Relaxed point defects in SnBe2O4 (R-3)

Each is one defect in a periodic cell, named by the atoms that it adds and removes. Nearby atoms may have rearranged, and its site needn't be the most stable one. Unless it was free, the lattice is the bulk crystal's, which may come from another functional.

O in place of one Sn atom (Be24O49Sn11, charge -1, atomic moments summing to 0.9 μB), loosely relaxed in r2SCAN:
84
Lattice="6.5686 -3.7924 5.8613 -6.5686 -3.7924 5.8613 0 -7.5848 -5.8613" pbc="T T T"
O 2.098 -8.425 -3.612
Be -1.285 -5.223 -2.309
Be 2.553 -7.703 -2.185
Be -1.37 -9.731 -2.101
O -2.122 -6.556 -1.997
O 1.831 -6.295 -1.976
O 0.234 -9.82 -1.854
O -0.278 -4.898 -1.166
O -1.988 -8.877 -0.89
O 2.326 -8.679 -0.804
Be 1.277 -5.332 -0.794
Be -2.601 -7.409 -0.695
Be 1.207 -9.985 -0.574
O 2.829 -8.006 0.4
O 4.115 -7.867 0.397
O 4.463 -10.431 0.527
O 0.09 -2.495 0.497
O -4.335 -10.08 0.561
Be 5.572 -9.344 0.667
O -2.074 -6.774 0.736
O 1.104 -5.881 0.694
Sn -0.841 -5.202 0.73
Be -3.823 -11.73 0.85
O 0.389 -9.883 0.811
Sn -1.579 -9.755 0.798
O -2.202 -3.752 0.791
Be -1.553 -2.293 0.751
O -2.19 -11.613 0.867
O 6.14 -9.153 2.096
Be -2.686 -7.216 2.148
Be 1.571 -5.332 2.111
O 2.426 -3.927 2.107
O 1.959 -11.499 2.212
Sn 3.869 -11.238 2.229
Be 1.047 -10.17 2.234
Sn -5.015 -9.159 2.196
O -4.321 -7.34 2.158
O -1.658 -1.542 2.228
Sn 1.04 -2.558 2.253
O -2.179 -8.828 2.451
O -0.009 -4.681 2.562
O 1.891 -9.086 3
O 2.111 -6.264 3.331
O 4.223 -7.809 3.369
O -2.182 -6.235 3.414
O -0.156 -10.454 3.522
Be 2.618 -7.82 3.573
Sn 5.048 -6.069 3.617
O -6.123 -5.968 3.611
O 1.807 -13.689 3.72
Sn -1.108 -12.59 3.668
O -2.478 -11.178 3.676
Be -1.675 -9.785 3.725
Sn -3.857 -4.055 3.716
O 4.442 -2.962 3.671
Be -1.038 -4.953 3.772
O -1.958 -3.647 3.885
Sn 1.264 -9.817 4.861
O -4.572 -7.654 5.005
Be 1.634 -12.926 5.126
O -1.685 -8.909 5.104
Sn -2.703 -7.183 5.075
Be -5.455 -6.296 5.078
Sn 1.652 -5.558 5.13
O 2.225 -3.657 5.116
Be 3.858 -3.575 5.052
O 2.34 -11.444 5.157
O 2.14 -8.039 5.222
O -0.339 -5.379 5.176
O -0.046 -12.795 5.343
O 4.35 -5.226 5.265
O -4.257 -5.088 5.365
Be -1.141 -9.274 6.531
O 0.258 -9.887 6.636
Be -1.116 -5.281 6.628
Be 2.763 -7.67 6.659
O -2.094 -6.541 6.797
O 2.183 -6.173 6.911
O -1.871 -8.875 7.822
O 2.208 -8.597 7.86
O -0.127 -5.317 7.877
Be 1.241 -9.861 7.97
Be -2.574 -7.404 8.075
Be 1.449 -5.431 8.105

O in place of one Sn atom (Be24O49Sn11, charge -3, atomic moments summing to 0.9 μB), loosely relaxed in r2SCAN:
84
Lattice="6.5686 -3.7924 5.8613 -6.5686 -3.7924 5.8613 0 -7.5848 -5.8613" pbc="T T T"
O -0.329 -5.429 -3.697
Be -1.21 -5.208 -2.282
Be -1.476 -9.849 -2.188
O -2.093 -6.525 -2.011
O 2.027 -6.171 -1.739
O 2.047 -8.921 -1.5
Be 2.736 -7.564 -1.407
O -0.255 -4.912 -1.092
O -1.96 -8.865 -0.986
Be 1.192 -10.002 -0.717
Be -2.588 -7.402 -0.74
Be 1.312 -5.216 -0.694
O -4.121 -9.891 0.401
O 3.318 -7.74 0.357
O 4.453 -10.29 0.526
Be -3.865 -11.537 0.626
O 4.64 -7.568 0.592
O 0.393 -9.834 0.741
Sn -1.592 -9.739 0.706
O -2.095 -6.838 0.741
O 0.166 -2.441 0.699
O -2.224 -11.596 0.829
Be 5.558 -9.119 0.75
O 1.178 -5.82 0.758
Sn -0.829 -5.257 0.798
O -2.177 -3.755 0.786
Be -1.466 -2.285 0.818
O -4.837 -11.658 1.867
O 1.962 -11.481 2.151
Sn 3.868 -11.154 2.201
Be 1.06 -10.132 2.166
Sn -4.917 -9.509 2.239
O -4.378 -7.556 2.17
Be -2.766 -7.33 2.153
Be 1.49 -5.239 2.198
O -1.763 -1.513 2.229
O 2.329 -3.779 2.258
O -2.166 -8.924 2.426
Sn 1.253 -2.114 2.488
O -0.107 -5.009 2.649
O 1.913 -9.057 2.955
O 4.28 -7.793 3.396
O -2.279 -6.353 3.435
O 2.195 -6.212 3.367
O -0.124 -10.449 3.457
Be 2.664 -7.808 3.547
O -6.125 -5.957 3.63
Sn 5.032 -6.003 3.63
Sn -4.029 -4.092 3.603
O 1.734 -13.672 3.659
Sn -1.069 -12.678 3.701
O -2.424 -11.271 3.745
Be -1.647 -9.862 3.677
O 4.503 -3.061 3.686
Be -1.165 -5.046 3.773
O -2.132 -3.739 3.808
O 0.037 -2.611 3.951
Sn 1.227 -9.79 4.829
O 2.362 -11.382 5.032
Be 1.684 -12.852 5.088
O -1.676 -9.006 5.074
O -4.577 -7.55 5.136
Sn -2.671 -7.298 5.114
Sn 1.55 -5.571 5.129
Be 3.869 -3.581 5.106
O 2.151 -8.043 5.185
Be -5.462 -6.221 5.222
O -0.443 -5.459 5.202
O 2.239 -3.725 5.201
O 4.451 -5.194 5.331
O -4.357 -4.969 5.322
O 0.004 -12.781 5.369
Be -1.309 -9.686 6.495
O 0.249 -9.967 6.614
Be 2.786 -7.702 6.616
Be -1.208 -5.282 6.64
O -2.202 -6.53 6.835
O 2.111 -6.238 6.898
O -1.954 -8.934 7.772
O 2.217 -8.735 7.757
Be 1.238 -10.042 7.933
O -0.166 -5.297 7.85
Be -2.638 -7.449 8.087
Be 1.432 -5.4 8.061

Be in place of one O atom (Be25O47Sn12, charge +2), loosely relaxed in r2SCAN:
84
Lattice="6.5686 -3.7924 5.8613 -6.5686 -3.7924 5.8613 0 -7.5848 -5.8613" pbc="T T T"
Be -1.448 -9.782 -2.172
Be -1.217 -5.242 -2.171
Be 2.543 -7.779 -2.123
O -2.108 -6.549 -1.998
O 1.863 -6.341 -1.956
O 0.147 -9.929 -1.921
O -0.195 -5.172 -0.965
O -2.098 -8.941 -0.943
O 2.268 -8.657 -0.847
Be 1.232 -9.847 -0.677
Be -2.583 -7.435 -0.722
Be 1.396 -5.455 -0.696
O -4.563 -10.145 0.494
O -0.008 -2.559 0.516
O 4.54 -10.465 0.562
O 0.384 -9.778 0.738
Be 5.889 -9.835 0.684
Sn -1.55 -9.726 0.748
Sn 3.084 -7.717 0.74
O -2.104 -6.837 0.723
O 1.73 -6.152 0.733
Be -3.863 -11.727 0.776
O -2.26 -11.541 0.774
Sn -1.061 -5.147 0.769
O -2.392 -3.716 0.784
Be -1.675 -2.259 0.786
O 6.274 -8.99 1.985
Be 1.115 -9.969 2.119
O -4.39 -7.292 2.112
Be -2.766 -7.189 2.126
Be 1.64 -5.388 2.127
O -4.423 -12.189 2.217
Sn -4.741 -9.2 2.241
O 2.339 -3.91 2.166
Sn 1.029 -2.461 2.216
O -1.767 -1.509 2.22
O 1.877 -11.429 2.268
Sn 3.782 -11.197 2.254
O -2.421 -8.909 2.382
O 2.283 -8.843 2.372
O -0.016 -4.986 2.439
O -0.052 -10.002 3.405
O -2.269 -6.265 3.371
O 2.258 -6.245 3.429
Sn -1.238 -12.711 3.648
Be 2.717 -7.866 3.6
O 4.357 -7.799 3.567
Sn -3.944 -4.059 3.643
O 1.65 -13.706 3.693
Be -1.676 -9.701 3.714
Sn 4.928 -5.943 3.684
Be -1.116 -5.036 3.683
O -2.032 -3.707 3.694
O 4.417 -3.065 3.709
O -2.391 -11.157 3.789
Sn 1.136 -9.944 4.969
O -4.63 -7.698 5.025
Be 1.711 -12.964 5.084
O 2.312 -11.481 5.138
O -1.742 -8.828 5.101
O 2.104 -8.267 5.1
Sn -2.785 -7.09 5.095
Be -5.547 -6.365 5.083
O -0.45 -5.365 5.124
Sn 1.533 -5.421 5.092
Be 3.805 -3.597 5.119
O 2.209 -3.592 5.187
O -4.298 -5.127 5.307
O -0.209 -12.599 5.413
O 4.284 -5.182 5.356
Be -1.34 -9.243 6.523
Be 2.575 -7.683 6.6
Be -1.215 -5.215 6.596
Be -0.623 -11.614 6.729
O -0.013 -10.163 6.676
O -2.186 -6.477 6.838
O 1.956 -6.21 6.829
O -1.931 -8.821 7.841
O 1.974 -8.591 7.808
O -0.227 -5.175 7.865
Be 1.147 -9.9 8.106
Be -2.669 -7.391 8.068
Be 1.342 -5.381 8.068
O 0.338 -9.818 9.507

Be in place of one O atom (Be25O47Sn12, charge +4), loosely relaxed in r2SCAN:
84
Lattice="6.5686 -3.7924 5.8613 -6.5686 -3.7924 5.8613 0 -7.5848 -5.8613" pbc="T T T"
O 1.761 -8.092 -3.82
Be 2.461 -7.746 -2.436
Be -1.064 -5.138 -2.255
Be -1.41 -9.666 -2.089
O 3.413 -8.872 -1.998
O 2.131 -6.324 -1.957
O 0.253 -9.751 -1.888
O -0.108 -5.186 -1.008
O -1.931 -8.74 -0.936
Be -2.643 -7.345 -0.664
Be 1.501 -5.394 -0.727
Be 0.956 -10.204 -0.598
O -0.076 -2.524 0.329
O 4.537 -10.309 0.538
O -4.209 -9.972 0.475
O 4.461 -7.555 0.551
Be -3.885 -11.638 0.709
Sn -1.676 -9.742 0.721
Be 5.427 -8.879 0.742
O -2.139 -6.74 0.748
Sn -0.987 -5.15 0.741
O 0.334 -9.892 0.758
O 1.637 -5.931 0.837
O -2.345 -3.741 0.831
Be -1.722 -2.312 0.764
O -2.267 -11.601 0.979
Sn 2.906 -7.213 1.72
O 4.305 -5.33 1.853
O 2.036 -11.514 2.087
Be 1.137 -10.131 2.133
Sn 0.716 -2.199 2.074
Sn -4.979 -9.248 2.183
O 6.18 -9.136 2.177
O -4.344 -7.397 2.22
Be -2.731 -7.186 2.153
Be 1.51 -4.988 2.197
O -1.57 -1.448 2.218
Sn 3.933 -11.096 2.256
O 2.349 -3.471 2.32
O -2.105 -8.782 2.411
O -0.039 -4.6 2.415
O 2.342 -8.971 2.476
O 2.131 -5.984 3.297
O 0.036 -10.112 3.425
O -2.13 -6.192 3.409
O 4.365 -7.642 3.488
Be -1.266 -9.284 3.602
O 1.727 -13.719 3.679
Sn 5.037 -5.754 3.694
Sn -3.869 -4.058 3.656
O 4.561 -3.461 3.684
Be 2.944 -2.829 3.678
Sn -1.154 -12.909 3.751
Be -1.047 -4.873 3.762
O 4.254 -10.062 3.921
Be 3.186 -8.714 3.895
O -1.982 -3.571 3.892
Sn -2.653 -7.189 5.03
Be -5.45 -6.3 5.044
O 2.296 -3.485 5.016
Be 1.682 -12.927 5.064
O 2.35 -11.47 5.07
Sn 1.041 -10.039 5.149
O -1.632 -8.931 5.051
O 2.258 -8.46 5.141
O -4.541 -7.648 5.104
Sn 1.681 -5.504 5.145
O -0.284 -5.144 5.178
O -0.052 -12.587 5.338
O -4.281 -5.065 5.329
Be 3.976 -3.684 5.332
O 4.127 -5.267 5.421
Be -1.44 -9.832 6.45
Be 2.639 -7.819 6.624
Be -1.144 -5.209 6.653
O 0.098 -9.975 6.839
O -2.004 -6.595 6.773
O 1.937 -6.35 6.85
Be -2.589 -7.552 7.824
O 2.168 -8.693 7.861
O -0.195 -5.194 7.953
Be 1.181 -9.932 8.058
Be 1.415 -5.435 8.097
O 0.398 -9.745 9.499

Be in place of one O atom (Be25O47Sn12, charge -2), loosely relaxed in r2SCAN:
84
Lattice="6.5686 -3.7924 5.8613 -6.5686 -3.7924 5.8613 0 -7.5848 -5.8613" pbc="T T T"
O -1.743 -9.017 -3.625
Be -1.416 -9.732 -2.154
Be 2.579 -7.658 -2.237
O 1.752 -6.248 -2.115
Be -1.322 -5.222 -2.139
O 0.174 -9.941 -2.006
O -1.844 -8.78 -0.956
O 2.21 -8.648 -1.001
O -0.301 -5.083 -0.976
Be 1.301 -5.356 -0.843
Be 1.203 -9.908 -0.734
Be -4.676 -9.34 -0.734
Be -2.696 -7.449 -0.72
O 4.372 -10.417 0.533
O -3.72 -10.046 0.516
O -0.022 -2.429 0.479
Sn 2.917 -7.691 0.641
O 1.535 -6.089 0.613
Be -3.574 -11.718 0.723
O 0.39 -9.746 0.668
Be 5.721 -9.731 0.718
O -2.28 -6.77 0.725
O -1.985 -11.661 0.761
Sn -1.594 -9.73 0.76
Sn -1.065 -5.236 0.801
Be -1.688 -2.258 0.812
O -2.322 -3.741 0.933
Sn -5.024 -9.325 1.933
Be 5.292 -7.688 1.957
Be 1.586 -5.292 2.045
O 2.255 -3.799 2.023
O -4.434 -12.036 2.092
Be 1.039 -9.992 2.107
Be -2.852 -7.273 2.139
Sn 1.036 -2.295 2.139
O 1.841 -11.446 2.208
O 5.913 -9.129 2.207
O -4.486 -7.442 2.162
Sn 3.729 -11.149 2.287
O 2.249 -8.786 2.35
O -2.172 -8.726 2.415
O -0.043 -5.034 2.458
O 2.275 -6.118 3.217
O -0.071 -10.082 3.274
O 4.495 -7.51 3.343
O -2.396 -6.196 3.389
Be 2.749 -7.687 3.485
Sn -3.855 -4.21 3.541
O -2.457 -11.088 3.557
Be -1.625 -9.708 3.602
Sn 4.995 -5.497 3.645
O 4.431 -3.379 3.678
Be -1.054 -5.019 3.752
O -1.969 -3.686 3.786
Sn -1.051 -12.577 3.874
O 4.233 -10.193 3.929
O 2.318 -11.601 5.036
O 2.273 -7.823 4.996
O -4.668 -7.629 5.015
Sn 1.106 -9.888 5.051
O -1.748 -8.934 5.089
Sn -2.765 -7.198 5.078
Be -5.504 -6.234 5.1
O -0.35 -5.55 5.103
Sn 1.663 -5.646 5.081
O 2.128 -3.691 5.114
Be 3.705 -3.621 5.12
O -4.221 -5.082 5.331
O 4.177 -5.268 5.42
O 0.552 -13.507 6.058
Be -1.371 -9.433 6.525
Be 2.637 -7.666 6.57
Be -1.069 -5.347 6.652
O -2.199 -6.5 6.794
O 2.058 -6.207 6.925
O -0.343 -10.428 7.196
O -2.132 -8.837 7.678
O 1.982 -8.7 7.692
O -0.192 -5.414 7.948
Be 1.044 -10.004 8.049
Be -2.731 -7.391 7.999
Be 1.369 -5.449 8.128
O 1.862 -6.22 9.547
O 0.394 -9.593 9.565

Be in place of one O atom (Be25O47Sn12, charge -4), loosely relaxed in r2SCAN:
84
Lattice="6.5686 -3.7924 5.8613 -6.5686 -3.7924 5.8613 0 -7.5848 -5.8613" pbc="T T T"
Be -1.092 -5.301 -2.235
Be -1.378 -9.878 -2.113
O -1.942 -6.614 -2.032
O 0.192 -10.089 -1.816
O -0.038 -5.298 -0.999
O -1.896 -8.92 -0.928
Be -2.43 -7.387 -0.764
O 2.596 -10.495 -0.684
Be 1.042 -10.261 -0.562
Be 1.536 -5.23 -0.614
Be 4.106 -11.038 -0.238
O 5.205 -9.954 -0.198
O -4.196 -9.881 0.364
O -0.216 -2.934 0.354
Sn 2.522 -7.855 0.493
O -2.275 -11.619 0.73
Be -3.897 -11.496 0.728
O -2.019 -6.77 0.709
Sn -0.965 -5.027 0.708
O 0.358 -9.946 0.81
Sn -1.618 -9.784 0.772
O 4.547 -7.537 0.794
O 1.768 -5.918 0.849
Be -1.724 -2.347 0.811
O -2.481 -3.766 0.852
O -4.417 -7.408 2.04
Be -2.811 -7.207 2.042
Sn 3.905 -11.152 2.131
O 6.27 -9.089 2.148
Sn 0.883 -2.09 2.104
Be 1.152 -10.044 2.239
Sn -4.909 -9.312 2.203
O 1.884 -11.485 2.35
O -4.397 -11.366 2.277
Be 1.601 -5.402 2.33
O -1.624 -1.658 2.278
O -2.208 -8.873 2.421
O 2.24 -8.803 2.367
O -0.111 -5.184 2.519
O 2.265 -3.912 2.567
O -2.475 -6.27 3.294
O 0.07 -9.893 3.441
O 2.315 -6.333 3.52
Be -3.656 -11.087 3.615
O 1.608 -13.694 3.697
O -2.145 -11.287 3.716
Be -1.498 -9.757 3.706
Be 2.714 -7.934 3.67
Sn 4.835 -5.987 3.711
Be -1.26 -5.203 3.667
Sn -3.998 -4.061 3.698
O 4.386 -7.884 3.772
O -2.055 -3.779 3.812
Be 2.903 -3.246 3.768
Sn -0.991 -12.919 3.868
O -4.273 -9.748 4.069
Be 1.811 -12.758 5.033
O 2.58 -11.373 5.009
Sn -2.557 -7.262 5.024
Sn 1.089 -10.103 5.133
O -1.731 -9.044 5.128
O 2.085 -8.383 5.138
Be -5.594 -6.329 5.107
O -0.845 -5.9 5.132
O -4.526 -7.495 5.157
Sn 1.289 -5.394 5.169
O 0.272 -12.081 5.284
O 4.39 -5.071 5.442
O -4.602 -4.863 5.417
Be -0.927 -12.479 6.564
Be -1.47 -9.835 6.594
Be 2.507 -7.759 6.612
Be -1.402 -5.386 6.685
O 0.109 -9.881 6.819
O -2.498 -6.529 6.841
O 1.913 -6.299 6.869
O -2.07 -8.993 7.803
O 2.015 -8.651 7.889
Be -2.697 -7.579 7.915
O -0.296 -5.323 7.876
Be 1.08 -9.942 8.07
Be 1.34 -5.389 8.054
O -2.18 -6.933 9.292
O 0.284 -9.829 9.521

Be in place of one O atom (Be25O47Sn12, charge +3, atomic moments summing to 0.8 μB), loosely relaxed in r2SCAN:
84
Lattice="6.5686 -3.7924 5.8613 -6.5686 -3.7924 5.8613 0 -7.5848 -5.8613" pbc="T T T"
O 1.694 -8.036 -3.858
Be 2.302 -7.773 -2.397
Be -1.061 -5.125 -2.263
Be -1.401 -9.673 -2.091
O 2.085 -6.317 -1.967
O 0.246 -9.776 -1.896
O 3.087 -8.948 -1.887
O -0.116 -5.182 -1.002
O -1.877 -8.732 -0.934
Be -2.606 -7.346 -0.68
Be 1.489 -5.393 -0.735
Be 0.981 -10.185 -0.602
O -0.067 -2.554 0.343
O 4.562 -10.299 0.528
O -4.145 -9.97 0.461
O 4.5 -7.547 0.542
Be -3.877 -11.637 0.711
Sn -1.68 -9.76 0.718
Be 5.48 -8.881 0.712
O -2.136 -6.736 0.745
Sn -0.992 -5.144 0.743
O 0.34 -9.884 0.753
O 1.648 -5.941 0.83
O -2.346 -3.735 0.841
Be -1.716 -2.306 0.769
O -2.257 -11.622 1.002
Sn 2.942 -7.205 1.71
O 4.309 -5.324 1.841
O 2.027 -11.515 2.09
Be 1.16 -10.113 2.121
Sn -4.98 -9.265 2.146
Be -2.735 -7.194 2.146
Sn 0.736 -2.193 2.076
Sn 3.925 -11.093 2.23
O 6.188 -9.125 2.174
O -4.351 -7.409 2.189
Be 1.508 -5.007 2.197
O -1.568 -1.447 2.221
O 2.317 -3.501 2.306
O 2.383 -8.972 2.447
O -2.092 -8.779 2.404
O -0.048 -4.653 2.429
O 2.139 -5.998 3.303
O 0.095 -10.034 3.419
O -2.157 -6.2 3.414
O 4.374 -7.622 3.492
Be -1.246 -9.271 3.598
O 1.807 -13.717 3.671
Sn -1.291 -12.523 3.74
Sn 5.032 -5.711 3.694
Sn -3.852 -4.071 3.658
O 4.496 -3.443 3.668
Be 2.894 -2.877 3.698
Be -1.047 -4.898 3.772
O 4.275 -10.06 3.902
Be 3.194 -8.718 3.891
O -1.967 -3.583 3.912
Be 1.684 -12.932 5.042
O 2.407 -11.487 5.04
O -1.641 -8.933 5.043
Sn -2.661 -7.196 5.044
Be -5.456 -6.307 5.044
O 2.267 -3.545 5.046
O 2.274 -8.502 5.145
O -4.549 -7.651 5.085
Sn 1.064 -10.103 5.163
Sn 1.67 -5.517 5.156
O -0.302 -5.204 5.18
O -4.281 -5.07 5.337
Be 4.026 -3.656 5.288
O 0.035 -12.543 5.355
O 4.164 -5.25 5.438
Be -1.424 -9.812 6.444
Be 2.639 -7.835 6.619
Be -1.119 -5.252 6.687
O 0.109 -9.927 6.841
O -2.025 -6.599 6.779
O 1.941 -6.374 6.848
O 2.186 -8.71 7.866
Be -2.564 -7.523 7.884
O -0.186 -5.264 7.968
Be 1.181 -9.931 8.063
Be 1.391 -5.46 8.112
O 0.394 -9.746 9.502

Be in place of one O atom (Be25O47Sn12, charge -1, atomic moments summing to 0.8 μB), loosely relaxed in r2SCAN:
84
Lattice="6.5686 -3.7924 5.8613 -6.5686 -3.7924 5.8613 0 -7.5848 -5.8613" pbc="T T T"
O -1.793 -9 -3.634
Be -1.436 -9.707 -2.177
Be 2.612 -7.637 -2.24
O 1.802 -6.226 -2.105
Be -1.281 -5.216 -2.137
O 0.16 -9.901 -2.01
O -1.879 -8.777 -0.967
O 2.223 -8.6 -0.996
O -0.27 -5.101 -0.959
Be 1.332 -5.369 -0.807
Be 1.181 -9.814 -0.738
Be -4.685 -9.335 -0.747
Be -2.656 -7.415 -0.727
O 4.396 -10.384 0.525
O -3.728 -10.026 0.506
O -0.035 -2.438 0.495
Sn 2.983 -7.68 0.626
Be -3.591 -11.712 0.721
Sn -1.623 -9.724 0.744
O 0.366 -9.728 0.674
Be 5.743 -9.706 0.724
O -2.277 -6.764 0.724
O 1.604 -6.106 0.651
O -2.008 -11.654 0.758
Sn -1.09 -5.197 0.792
Be -1.719 -2.235 0.825
O -2.37 -3.718 0.887
Sn -5.015 -9.325 1.942
Be 5.317 -7.656 1.945
O -4.428 -12.035 2.097
O 1.842 -11.475 2.143
Be 1.07 -9.983 2.074
Be -2.839 -7.275 2.139
Be 1.569 -5.354 2.089
O 2.242 -3.848 2.124
Sn 1.05 -2.308 2.144
O 5.95 -9.091 2.207
O -4.475 -7.441 2.159
Sn 3.728 -11.099 2.271
O 2.323 -8.844 2.298
O -2.143 -8.726 2.42
O -0.061 -5.054 2.455
O 0.018 -9.985 3.329
O 4.506 -7.506 3.35
O 2.176 -6.24 3.345
O -2.412 -6.186 3.388
Be 2.733 -7.805 3.514
Sn -3.865 -4.205 3.541
O -2.404 -11.088 3.553
Be -1.602 -9.692 3.615
Sn 5.002 -5.509 3.684
Be -1.098 -5.018 3.728
O -1.98 -3.671 3.748
O 4.455 -3.366 3.683
Sn -1.061 -12.64 3.86
O 4.282 -10.196 3.916
O 2.315 -11.556 5.027
Sn 1.111 -9.956 5.042
O 2.294 -8.273 4.995
O -1.711 -8.913 5.106
O -4.659 -7.628 5.059
Sn -2.755 -7.192 5.076
Be -5.508 -6.244 5.117
O -0.412 -5.518 5.099
Sn 1.58 -5.461 5.077
O 2.142 -3.581 5.114
Be 3.729 -3.58 5.124
O -4.235 -5.071 5.329
O 4.145 -5.232 5.432
O 0.56 -13.467 6.044
Be -1.393 -9.417 6.545
Be 2.599 -7.744 6.521
Be -1.113 -5.343 6.663
O -2.229 -6.515 6.817
O 1.956 -6.294 6.795
O -0.295 -10.386 7.138
O -2.158 -8.876 7.724
O 1.966 -8.705 7.702
O -0.199 -5.406 7.928
Be -2.744 -7.416 8.019
Be 1.06 -10.006 8.075
Be 1.36 -5.476 8.078
O 1.869 -6.2 9.512
O 0.391 -9.625 9.573

Be in place of one Sn atom (Be25O48Sn11, charge -2), loosely relaxed in r2SCAN:
84
Lattice="6.5686 -3.7924 5.8613 -6.5686 -3.7924 5.8613 0 -7.5848 -5.8613" pbc="T T T"
O -1.827 -8.942 -3.644
Be -1.435 -9.678 -2.209
Be 2.602 -7.723 -2.137
Be -1.144 -5.283 -2.144
O 1.979 -6.231 -2.029
O 0.179 -9.836 -1.945
O -2.006 -6.606 -1.925
O -2.031 -8.952 -0.897
O -0.111 -5.221 -0.9
O 2.271 -8.484 -0.792
Be 1.295 -9.715 -0.657
Be -2.593 -7.456 -0.717
Be 1.479 -5.463 -0.684
Be 2.811 -7.517 0.342
O 4.482 -10.215 0.484
O -4.436 -10.093 0.508
O -0.005 -2.549 0.553
O -2.235 -11.59 0.698
O 4.356 -7.518 0.69
O 1.929 -6.224 0.673
Be -3.866 -11.684 0.775
Sn -1.507 -9.776 0.775
O 0.435 -9.775 0.766
Be 5.304 -8.794 0.758
O -2.148 -6.789 0.75
Sn -1.098 -5.102 0.757
O -2.393 -3.645 0.818
Be -1.698 -2.15 0.83
O 1.933 -11.545 2.103
Be 1.762 -5.498 2.063
O -4.433 -12.179 2.206
Sn 3.767 -10.891 2.21
Be 1.163 -10.096 2.174
Sn -5.079 -9.197 2.154
O 6.102 -9.046 2.202
O -4.363 -7.375 2.19
Be -2.74 -7.277 2.158
O 2.384 -3.961 2.167
Sn 1.1 -2.493 2.22
O -2.179 -8.852 2.406
O 0.018 -5.055 2.401
O 2.399 -9.155 2.591
O -0.002 -10.152 3.418
O -2.233 -6.308 3.447
O 2.266 -6.327 3.43
O -2.361 -11.219 3.574
Be 2.766 -8.028 3.648
O -1.951 -3.689 3.647
O 1.693 -13.734 3.667
Sn -1.123 -12.711 3.698
Be -1.625 -9.791 3.664
O -6.221 -6.046 3.68
Sn 4.923 -6.008 3.669
Be -1.061 -5.06 3.687
Sn -3.872 -4.06 3.681
O 4.465 -3.051 3.656
O 4.375 -7.857 3.803
Be 1.603 -12.953 5.084
O 2.357 -11.506 5.088
Sn 1.071 -10.033 5.078
O -1.719 -9.057 5.098
O 2.118 -8.365 5.146
O -4.588 -7.661 5.128
Sn -2.676 -7.339 5.098
Be -5.501 -6.311 5.107
Sn 1.642 -5.369 5.078
O -0.36 -5.342 5.106
O 2.24 -3.507 5.078
Be 3.871 -3.473 5.114
O -0.043 -12.543 5.343
O 4.287 -5.128 5.337
O -4.37 -5.042 5.34
Be -1.509 -9.881 6.579
Be 2.564 -7.738 6.593
Be -1.177 -5.262 6.574
O 0.123 -10.034 6.794
O -2.14 -6.54 6.783
O 1.914 -6.292 6.771
O -1.955 -8.923 7.828
O -0.205 -5.232 7.847
O 2.095 -8.639 7.863
Be -2.582 -7.458 8.044
Be 1.389 -5.436 8.028
Be 1.132 -9.924 8.06

Be in place of one Sn atom (Be25O48Sn11, charge -1, atomic moments summing to 0.8 μB), loosely relaxed in r2SCAN:
84
Lattice="6.5686 -3.7924 5.8613 -6.5686 -3.7924 5.8613 0 -7.5848 -5.8613" pbc="T T T"
O -1.803 -8.942 -3.651
Be -1.436 -9.684 -2.21
Be 2.636 -7.716 -2.153
Be -1.162 -5.265 -2.154
O 1.977 -6.257 -2.012
O 0.189 -9.826 -1.946
O -2.079 -6.56 -1.928
O -2.035 -8.935 -0.917
O -0.122 -5.222 -0.914
O 2.246 -8.475 -0.758
Be 1.264 -9.773 -0.652
Be -2.62 -7.451 -0.718
Be 1.47 -5.464 -0.682
Be 2.761 -7.532 0.422
O 4.462 -10.204 0.46
O -4.432 -10.1 0.515
O 0.007 -2.53 0.545
O -2.223 -11.579 0.718
Be 5.328 -8.83 0.75
O 4.327 -7.533 0.703
O 1.892 -6.246 0.687
Be -3.848 -11.689 0.779
Sn -1.529 -9.754 0.768
O 0.426 -9.777 0.757
O -2.151 -6.811 0.753
Sn -1.104 -5.132 0.755
O -2.372 -3.651 0.792
Be -1.677 -2.158 0.821
O 1.948 -11.51 2.14
Be 1.718 -5.498 2.082
O -4.406 -12.186 2.222
Sn 3.807 -10.914 2.185
Be 1.161 -10.068 2.162
Sn -5.072 -9.211 2.166
O 6.099 -9.085 2.195
O -4.367 -7.387 2.2
Be -2.743 -7.287 2.168
O 2.371 -3.969 2.163
Sn 1.103 -2.486 2.212
O -2.196 -8.872 2.419
O 0.011 -5.05 2.396
O 2.415 -9.075 2.486
O 0.022 -10.119 3.42
O -2.229 -6.315 3.446
O 2.225 -6.33 3.429
O -2.335 -11.244 3.636
Be 2.76 -7.975 3.623
O -1.961 -3.687 3.643
O 4.462 -3.063 3.647
O 1.682 -13.735 3.671
Sn -1.094 -12.745 3.676
Be -1.612 -9.797 3.672
O -6.187 -6.027 3.685
Sn 4.97 -5.975 3.684
Be -1.07 -5.059 3.684
Sn -3.882 -4.068 3.678
O 4.379 -7.817 3.752
Be 1.6 -12.958 5.095
O 2.338 -11.51 5.107
Sn 1.061 -10.032 5.101
O -1.727 -9.068 5.112
O 2.13 -8.373 5.122
O -4.582 -7.676 5.137
Sn -2.67 -7.329 5.099
Be -5.48 -6.312 5.114
Sn 1.627 -5.376 5.072
O -0.366 -5.335 5.104
O 2.239 -3.512 5.082
Be 3.872 -3.491 5.102
O -0.061 -12.545 5.348
O -4.344 -5.051 5.345
O 4.297 -5.121 5.341
Be -1.511 -9.854 6.583
Be 2.587 -7.736 6.58
Be -1.174 -5.254 6.57
O 0.107 -10.048 6.813
O -2.133 -6.54 6.79
O 1.946 -6.275 6.775
O -1.973 -8.937 7.832
O 2.108 -8.643 7.845
O -0.179 -5.216 7.828
Be -2.596 -7.466 8.036
Be 1.409 -5.422 8.032
Be 1.146 -9.928 8.062
